Relaxed structures from a DFT study of O at the coincidence interface of Ir(111) with Ti(0001)

They can include metastable forms and reference structures, such as a clean host or a free molecule. Learned potentials proposed many of the starting structures, and made any amorphous part.

A slab (Ir96OTi52, net moment 14.1 μB), relaxed in r2SCAN with the first 29 atoms held:
149
Lattice="10.8748 0 0 -5.4374 9.4178 0 0 0 33.02" pbc="T T F"
Ti -0.003 6.283 13.247
Ti 9.043 0.296 13.292
Ti 1.164 1.442 13.292
Ti 4.13 2.063 13.284
Ti 7.022 2.554 13.284
Ti -1.007 3.311 13.296
Ti 2.098 4.223 13.311
Ti 5.151 4.813 13.284
Ti -2.836 5.494 13.311
Ti 3.072 6.899 13.296
Ti 6.096 7.692 13.292
Ti -2.074 8.638 13.296
Ti 0.731 9.131 13.311
Ir 4.12 0.722 15.404
Ir 6.867 0.849 15.409
Ir 2.732 3.05 15.409
Ir 5.435 3.143 15.382
Ir 0.083 3.153 15.443
Ir 8.189 3.216 15.404
Ir -1.328 5.503 15.405
Ir 1.335 5.525 15.405
Ir 3.995 5.492 15.404
Ir 6.705 5.531 15.409
Ir -2.756 7.773 15.443
Ir -0.016 7.82 15.405
Ir 2.665 7.922 15.443
Ir 1.378 0.697 15.53
Ir 9.582 0.853 15.53
Ir 5.344 7.88 15.53
Ti 2.894 0.733 6.529
Ti 5.829 1.44 6.531
Ti 8.767 2.136 6.53
Ti 0.817 2.889 6.497
Ti 3.761 3.626 6.531
Ti 6.689 4.324 6.531
Ti -1.266 5.055 6.499
Ti 1.668 5.792 6.499
Ti 4.616 6.52 6.53
Ti -3.355 7.243 6.497
Ti -0.437 7.964 6.5
Ti 2.503 8.678 6.497
Ti 5.426 9.409 6.511
Ti -0.011 6.271 8.648
Ti 9.198 0.434 8.68
Ti 1.205 1.215 8.68
Ti 4.16 1.926 8.685
Ti 7.104 2.637 8.685
Ti -0.861 3.375 8.659
Ti 2.057 4.091 8.656
Ti 5.018 4.83 8.685
Ti -2.932 5.572 8.656
Ti 2.924 6.984 8.66
Ti 5.878 7.746 8.68
Ti -2.095 8.456 8.659
Ti 0.845 9.15 8.656
Ti 2.87 0.744 11.037
Ti 5.808 1.417 11.047
Ti 8.787 2.119 11.038
Ti 0.834 2.971 11.012
Ti 3.752 3.673 11.046
Ti 6.734 4.327 11.047
Ti -1.246 5.036 10.996
Ti 1.69 5.825 10.996
Ti 4.637 6.555 11.038
Ti -3.291 7.205 11.013
Ti -0.462 7.974 10.997
Ti 2.438 8.66 11.014
Ti 10.869 0 11.075
Ir 5.451 0.018 17.703
Ir 8.162 0.047 17.726
Ir 1.39 2.331 17.727
Ir 4.092 2.347 17.708
Ir -1.348 2.398 17.729
Ir 6.795 2.382 17.709
Ir 0.018 4.713 17.701
Ir 2.721 4.693 17.703
Ir 5.42 4.702 17.71
Ir 8.132 4.719 17.705
Ir -1.373 7.05 17.7
Ir 1.348 7.086 17.7
Ir 4.036 7.057 17.728
Ir 6.755 7.055 17.727
Ir -2.692 9.392 17.729
Ir -0.001 0.004 17.759
Ir 0.005 1.577 19.936
Ir 2.729 1.559 19.927
Ir 5.442 1.567 19.921
Ir 8.166 1.586 19.926
Ir -1.353 3.942 19.922
Ir 1.359 3.922 19.925
Ir 4.065 3.92 19.92
Ir 6.793 3.937 19.919
Ir -2.723 6.292 19.924
Ir 0 6.283 19.919
Ir 2.703 6.277 19.922
Ir 5.416 6.285 19.927
Ir -4.077 8.633 19.936
Ir -1.347 8.628 19.924
Ir 1.365 8.64 19.922
Ir 4.072 8.639 19.936
Ir 1.361 0.788 22.148
Ir 6.796 0.792 22.147
Ir 5.445 3.148 22.124
Ir 8.145 3.151 22.13
Ir 4.079 5.493 22.147
Ir 6.795 5.488 22.131
Ir -0.001 7.851 22.149
Ir 4.082 0.792 22.155
Ir 9.511 0.795 22.16
Ir -0.005 3.147 22.159
Ir 2.721 3.142 22.156
Ir -1.362 5.497 22.151
Ir 1.358 5.497 22.15
Ir -2.718 7.847 22.159
Ir 5.437 7.846 22.16
Ir 2.715 7.85 22.15
Ir 0.002 0.006 24.349
Ir 2.717 0.005 24.349
Ir 1.359 2.355 24.349
Ir 6.795 2.364 24.349
Ir 5.438 4.71 24.348
Ir 5.438 0.006 24.357
Ir 8.156 0.007 24.357
Ir 4.063 2.348 24.375
Ir -1.345 2.352 24.376
Ir -0.002 4.711 24.359
Ir 2.718 4.709 24.357
Ir 8.151 4.712 24.35
Ir -4.08 7.084 24.376
Ir -1.361 7.068 24.359
Ir 1.358 7.066 24.352
Ir 4.078 7.066 24.357
Ir 5.436 1.575 26.523
Ir 8.16 1.577 26.524
Ir -1.362 3.925 26.525
Ir 4.077 3.923 26.523
Ir 6.795 3.93 26.521
Ir 1.357 3.978 26.527
Ir -2.722 6.287 26.526
Ir -0.004 6.28 26.531
Ir 2.725 6.278 26.53
Ir 5.441 6.285 26.523
Ir -1.312 8.611 26.526
Ir 1.362 8.642 26.531
Ir 4.035 8.612 26.526
Ir -0.028 1.59 26.601
Ir 2.746 1.587 26.599
Ir -4.076 8.607 26.6
O 1.359 0.79 27.863

A slab (Ir96OTi52, net moment 14.1 μB), relaxed in r2SCAN with the first 29 atoms held:
149
Lattice="10.8748 0 0 -5.4374 9.4178 0 0 0 33.02" pbc="T T F"
Ti -0.003 6.283 13.247
Ti 9.043 0.296 13.292
Ti 1.164 1.442 13.292
Ti 4.13 2.063 13.284
Ti 7.022 2.554 13.284
Ti -1.007 3.311 13.296
Ti 2.098 4.223 13.311
Ti 5.151 4.813 13.284
Ti -2.836 5.494 13.311
Ti 3.072 6.899 13.296
Ti 6.096 7.692 13.292
Ti -2.074 8.638 13.296
Ti 0.731 9.131 13.311
Ir 4.12 0.722 15.404
Ir 6.867 0.849 15.409
Ir 2.732 3.05 15.409
Ir 5.435 3.143 15.382
Ir 0.083 3.153 15.443
Ir 8.189 3.216 15.404
Ir -1.328 5.503 15.405
Ir 1.335 5.525 15.405
Ir 3.995 5.492 15.404
Ir 6.705 5.531 15.409
Ir -2.756 7.773 15.443
Ir -0.016 7.82 15.405
Ir 2.665 7.922 15.443
Ir 1.378 0.697 15.53
Ir 9.582 0.853 15.53
Ir 5.344 7.88 15.53
Ti -0.003 0.005 6.512
Ti 2.903 0.748 6.53
Ti 5.837 1.454 6.532
Ti 8.775 2.151 6.531
Ti 0.825 2.902 6.498
Ti 3.769 3.641 6.532
Ti 6.698 4.339 6.532
Ti -1.257 5.069 6.5
Ti 1.676 5.806 6.5
Ti 4.624 6.534 6.531
Ti -3.346 7.257 6.497
Ti -0.428 7.978 6.5
Ti 2.512 8.693 6.498
Ti -0.003 6.283 8.648
Ti 9.205 0.446 8.681
Ti 1.213 1.228 8.68
Ti 4.167 1.939 8.686
Ti 7.111 2.65 8.686
Ti -0.854 3.387 8.66
Ti 2.064 4.104 8.656
Ti 5.025 4.843 8.686
Ti -2.925 5.585 8.657
Ti 2.931 6.996 8.66
Ti 5.885 7.759 8.68
Ti -2.088 8.469 8.66
Ti 0.853 9.163 8.657
Ti 2.873 0.749 11.038
Ti 5.811 1.422 11.047
Ti 8.79 2.123 11.038
Ti 0.836 2.976 11.012
Ti 3.755 3.678 11.046
Ti 6.737 4.331 11.047
Ti -1.243 5.041 10.996
Ti 1.693 5.83 10.996
Ti 4.64 6.56 11.038
Ti -3.288 7.21 11.013
Ti -0.458 7.979 10.996
Ti 2.442 8.664 11.013
Ti -0.003 0.005 11.075
Ir 5.452 0.017 17.704
Ir 8.162 0.047 17.727
Ir 1.389 2.33 17.729
Ir 4.092 2.347 17.708
Ir -1.35 2.399 17.729
Ir 6.795 2.38 17.706
Ir 0.018 4.713 17.702
Ir 2.72 4.694 17.705
Ir 5.417 4.703 17.706
Ir 8.134 4.72 17.702
Ir -1.373 7.051 17.701
Ir 1.347 7.086 17.699
Ir 4.035 7.058 17.729
Ir 6.753 7.054 17.727
Ir -2.693 9.393 17.73
Ir -0.001 0.005 17.761
Ir 0.001 1.579 19.938
Ir 2.73 1.56 19.929
Ir 5.446 1.572 19.919
Ir 8.16 1.592 19.926
Ir -1.36 3.945 19.922
Ir 1.358 3.925 19.922
Ir 4.072 3.922 19.919
Ir 6.792 3.937 19.919
Ir -2.725 6.285 19.922
Ir -0.001 6.283 19.921
Ir 2.703 6.277 19.923
Ir 5.417 6.279 19.926
Ir -4.078 8.63 19.938
Ir -1.345 8.627 19.922
Ir 1.364 8.64 19.923
Ir 4.069 8.637 19.935
Ir 4.079 0.791 22.146
Ir 6.795 0.788 22.148
Ir -0.002 3.146 22.15
Ir 2.717 3.142 22.146
Ir 5.434 3.142 22.14
Ir 8.155 3.144 22.146
Ir 4.075 5.495 22.147
Ir 6.794 5.5 22.146
Ir -2.718 7.85 22.15
Ir 1.36 0.789 22.16
Ir 9.513 0.793 22.15
Ir -1.361 5.498 22.152
Ir 1.357 5.492 22.151
Ir 5.436 7.849 22.151
Ir -0.007 7.855 22.151
Ir 2.719 7.853 22.151
Ir 2.724 0 24.346
Ir 10.867 0.001 24.346
Ir 1.358 2.364 24.347
Ir 6.795 2.36 24.348
Ir 5.434 4.712 24.348
Ir 1.358 7.067 24.317
Ir -1.363 2.362 24.358
Ir 4.079 2.358 24.355
Ir -2.722 4.714 24.351
Ir 0 4.726 24.373
Ir 2.715 4.724 24.37
Ir -4.08 7.065 24.359
Ir -1.349 7.063 24.372
Ir 4.063 7.062 24.369
Ir 0.009 9.414 24.37
Ir 2.708 9.415 24.369
Ir 0 1.572 26.524
Ir 2.717 1.573 26.523
Ir 5.441 1.578 26.526
Ir 8.154 1.579 26.526
Ir -1.367 3.928 26.528
Ir 1.356 3.883 26.523
Ir 4.084 3.926 26.525
Ir 6.795 3.929 26.527
Ir -2.722 6.282 26.529
Ir 5.44 6.277 26.526
Ir -4.078 8.639 26.523
Ir -1.397 8.663 26.523
Ir 4.116 8.657 26.521
Ir -0.029 6.267 26.601
Ir 2.75 6.262 26.603
Ir 1.36 8.671 26.602
O 1.36 7.065 27.852
